Relaxed surfaces of LaTaO4 (Pna21)

Miller indices refer to the conventional cell with roughly a = 14.9 Å, b = 7.8 Å, c = 5.5 Å. A slab's termination, or an adsorbate's site, needn't be the most stable one. Unless it was free, the lattice is the bulk crystal's, which may come from another functional.

A (100) slab (8 La, 32 O and 8 Ta atoms), relaxed in r2SCAN:
48
Lattice="5.5912 0 0 0 7.837 0 0 0 29.0557" pbc="T T F"
O 4.065 0.859 7.957
O 4.068 5 7.971
O 1.321 1.094 8.328
O 1.307 4.769 8.361
La 2.749 2.947 8.691
La 2.644 6.838 8.679
Ta 5.345 0.962 9.354
O 4.972 2.929 9.436
Ta 5.335 4.903 9.406
O 0.046 6.853 9.54
O 3.509 0.649 10.434
O 3.461 5.197 10.409
O 0.711 1.327 11.105
O 0.671 4.553 11.16
O 2.843 2.938 11.906
Ta 2.44 0.986 12.025
Ta 2.464 4.917 12.082
O 2.051 6.858 12.088
La 5.293 2.97 13.119
O 4.013 5.035 13.17
O 3.922 0.871 13.321
La 5.536 6.848 13.521
O 1.275 1.126 13.634
O 1.337 4.758 13.731
O 4.132 3.079 15.325
O 4.071 6.711 15.422
La 2.74 0.989 15.534
O 1.126 6.966 15.735
O 1.218 2.802 15.885
La 2.497 4.867 15.937
O 4.846 0.979 16.967
Ta 5.26 2.92 16.973
Ta 5.236 6.851 17.031
O 0.047 4.899 17.15
O 3.467 3.284 17.895
O 3.506 6.51 17.95
O 0.665 2.64 18.646
O 0.713 7.188 18.622
O 2.841 0.984 19.515
Ta 2.54 2.934 19.65
O 2.177 4.908 19.62
Ta 2.549 6.875 19.702
La 5.44 0.999 20.377
La 5.544 4.89 20.364
O 4.103 3.068 20.694
O 4.117 6.743 20.728
O 1.272 2.837 21.085
O 1.269 6.978 21.099
